Relaxed surfaces of RhSbK (P4/nmm)

Miller indices refer to the conventional cell with roughly a = 4.3 Å, c = 8.3 Å. A slab's termination, or an adsorbate's site, needn't be the most stable one. Unless it was free, the lattice is the bulk crystal's, which may come from another functional.

A (001) slab (4 K, 4 Rh and 4 Sb atoms), relaxed in r2SCAN+rVV10:
12
Lattice="4.2906 0 0 0 4.2906 0 0 0 30.1309" pbc="T T F"
K 3.218 3.218 7.662
Sb 1.073 1.073 9.241
Rh 3.218 1.073 10.718
Rh 1.073 3.218 10.718
Sb 3.218 3.218 12.201
K 1.073 1.073 13.694
K 3.218 3.218 16.437
Sb 1.073 1.073 17.93
Rh 3.218 1.073 19.413
Rh 1.073 3.218 19.413
Sb 3.218 3.218 20.89
K 1.073 1.073 22.469

A (103) slab (10 K, 10 Rh and 10 Sb atoms), relaxed in r2SCAN+rVV10 with the first 12 atoms held:
30
Lattice="4.2906 0 0 0 15.5014 0 0 0 28.8545" pbc="T T F"
Rh 3.218 0.36 12.634
K 1.073 10.645 12.562
Sb 3.218 13.253 12.597
Rh 1.073 14.08 13.83
Sb 1.073 1.187 13.867
K 3.218 3.794 13.902
K 1.073 7.083 14.953
Sb 3.218 9.69 14.988
Rh 3.218 12.299 15.025
Rh 1.073 10.517 16.22
K 3.218 0.231 16.293
Sb 1.073 13.126 16.258
K 1.073 2.417 7.644
Sb 3.218 5.033 7.799
Rh 1.073 5.36 9.062
K 3.218 7.562 10.087
K 1.073 14.147 10.108
Sb 3.218 1.33 10.228
Rh 3.218 3.893 10.285
Rh 1.073 2.125 11.458
Sb 1.073 4.742 11.491
Sb 3.218 6.135 17.364
Rh 3.218 8.752 17.396
Rh 1.073 6.984 18.57
Sb 1.073 9.547 18.626
K 3.218 12.231 18.747
K 1.073 3.315 18.768
Rh 3.218 5.517 19.793
Sb 1.073 5.843 21.056
K 3.218 8.46 21.21

A (103) slab (16 K, 16 Rh and 16 Sb atoms), relaxed in r2SCAN+rVV10 with the first 12 atoms held:
48
Lattice="4.2906 0 0 0 15.5014 0 0 0 36.027" pbc="T T F"
Rh 1.073 10.517 16.22
K 3.218 0.231 16.293
Sb 1.073 13.126 16.258
K 1.073 3.52 17.343
Sb 3.218 6.127 17.379
Rh 3.218 8.736 17.416
Rh 1.073 6.954 18.611
Sb 1.073 9.563 18.648
K 3.218 12.17 18.684
K 1.073 15.459 19.734
Sb 3.218 2.565 19.769
Rh 3.218 5.173 19.807
K 1.073 2.245 7.631
Sb 3.218 4.864 7.724
Rh 1.073 5.22 8.979
K 3.218 7.473 9.924
K 1.073 14.044 10.104
Sb 3.218 1.225 10.247
Rh 3.218 3.787 10.237
Sb 1.073 4.662 11.424
Rh 1.073 2.046 11.458
K 1.073 10.581 12.49
Sb 3.218 13.217 12.621
Rh 3.218 0.307 12.671
Rh 1.073 14.051 13.836
Sb 1.073 1.157 13.889
K 3.218 3.793 13.854
K 1.073 7.077 14.79
Sb 3.218 9.693 15.001
Rh 3.218 12.287 15.043
Rh 1.073 3.403 20.985
Sb 1.073 5.997 21.026
K 3.218 8.613 21.237
Sb 3.218 14.534 22.138
Rh 3.218 1.639 22.191
K 1.073 11.897 22.173
Sb 1.073 2.473 23.406
Rh 1.073 15.383 23.356
K 3.218 5.109 23.537
Sb 3.218 11.028 24.603
Rh 3.218 13.644 24.569
Rh 1.073 11.903 25.79
Sb 1.073 14.465 25.78
K 3.218 1.646 25.923
K 1.073 8.217 26.103
Rh 3.218 10.47 27.048
Sb 1.073 10.826 28.303
K 3.218 13.446 28.396

A (102) slab (10 K, 10 Rh and 10 Sb atoms), relaxed in r2SCAN+rVV10 with the first 12 atoms held:
30
Lattice="4.2906 0 0 0 12.1757 0 0 0 31.3497" pbc="T T F"
Rh 3.218 11.5 13.392
Sb 3.218 8.935 13.868
K 3.218 2.941 13.961
K 1.073 6.371 14.345
Sb 1.073 0.377 14.438
Rh 1.073 9.988 14.914
Rh 3.218 8.476 16.436
Sb 3.218 5.911 16.912
K 3.218 12.092 17.005
K 1.073 3.348 17.389
Sb 1.073 9.529 17.482
Rh 1.073 6.964 17.958
Sb 3.218 2.894 7.738
K 1.073 0.272 8.065
Rh 1.073 3.486 8.904
K 3.218 5.852 9.445
Rh 3.218 2.326 10.401
Sb 3.218 11.989 10.849
K 1.073 9.375 11.253
Sb 1.073 3.403 11.412
Rh 1.073 0.83 11.896
Rh 3.218 5.458 19.454
Sb 3.218 2.886 19.938
K 3.218 9.088 20.097
Sb 1.073 6.475 20.501
Rh 1.073 3.962 20.949
K 1.073 0.436 21.905
Rh 3.218 2.802 22.446
K 3.218 6.016 23.285
Sb 1.073 3.394 23.612

A (113) slab (12 K, 12 Rh and 12 Sb atoms), relaxed in r2SCAN+rVV10 with the first 14 atoms held:
36
Lattice="6.0678 0 0 3.0339 12.548 0 0 0 28.2175" pbc="T T F"
K 3.034 10.95 11.957
K 3.034 6.888 12.084
Sb 6.068 11.971 13.032
Rh 1.517 1.545 13.064
Rh 4.551 1.545 13.064
Sb 3.034 3.667 13.097
K 6.068 8.75 14.045
K 6.068 4.687 14.172
Sb 3.034 9.77 15.121
Sb 6.068 1.466 15.185
Rh 4.551 11.892 15.153
Rh 7.585 11.892 15.153
K 3.034 6.549 16.134
K 3.034 2.487 16.261
K 6.068 8.501 7.401
K 6.068 3.995 7.623
Sb 3.034 4.223 8.997
Sb 3.034 8.456 8.999
Rh 1.619 6.319 9.267
Rh 4.449 6.319 9.267
K 3.034 0.758 9.742
Sb 6.068 1.719 10.956
Rh 1.491 3.826 11.051
Rh 4.577 3.826 11.051
Sb 6.068 6.019 11.154
Sb 6.068 7.419 17.064
Rh 4.577 9.611 17.167
Rh 7.559 9.611 17.167
Sb 6.068 11.718 17.262
K 6.068 0.131 18.476
Rh 4.449 7.118 18.951
Rh 7.687 7.118 18.951
Sb 3.034 4.981 19.218
Sb 3.034 9.214 19.22
K 6.068 9.442 20.594
K 6.068 4.936 20.817

A (112) slab (10 K, 10 Rh and 10 Sb atoms), relaxed in r2SCAN+rVV10 with the first 6 atoms held:
30
Lattice="6.0678 0 0 0 10.5561 0 0 0 26.4182" pbc="T T F"
K 0 0.281 12.745
Sb 3.034 5.667 12.821
Rh 1.517 3.58 13.209
Rh 4.551 3.58 13.209
Sb 3.034 1.494 13.597
K 0 6.88 13.673
K 0 9.392 6.325
K 0 4.962 7.394
Sb 3.034 9.604 7.858
Rh 1.616 7.586 8.587
Rh 4.452 7.586 8.587
Sb 3.034 5.489 8.709
K 3.034 2.174 9.877
Sb 0 7.647 10.496
Rh 1.482 5.464 10.793
Rh 4.586 5.464 10.793
Sb 0 3.371 11.114
K 3.034 8.874 11.227
K 3.034 8.842 15.192
Sb 0 3.79 15.304
Rh 1.482 1.696 15.625
Rh 4.586 1.696 15.625
Sb 0 10.069 15.922
K 3.034 4.987 16.542
Sb 3.034 1.672 17.71
Rh 1.616 10.13 17.831
Rh 4.452 10.13 17.831
Sb 3.034 8.112 18.56
K 0 2.199 19.024
K 0 8.325 20.093
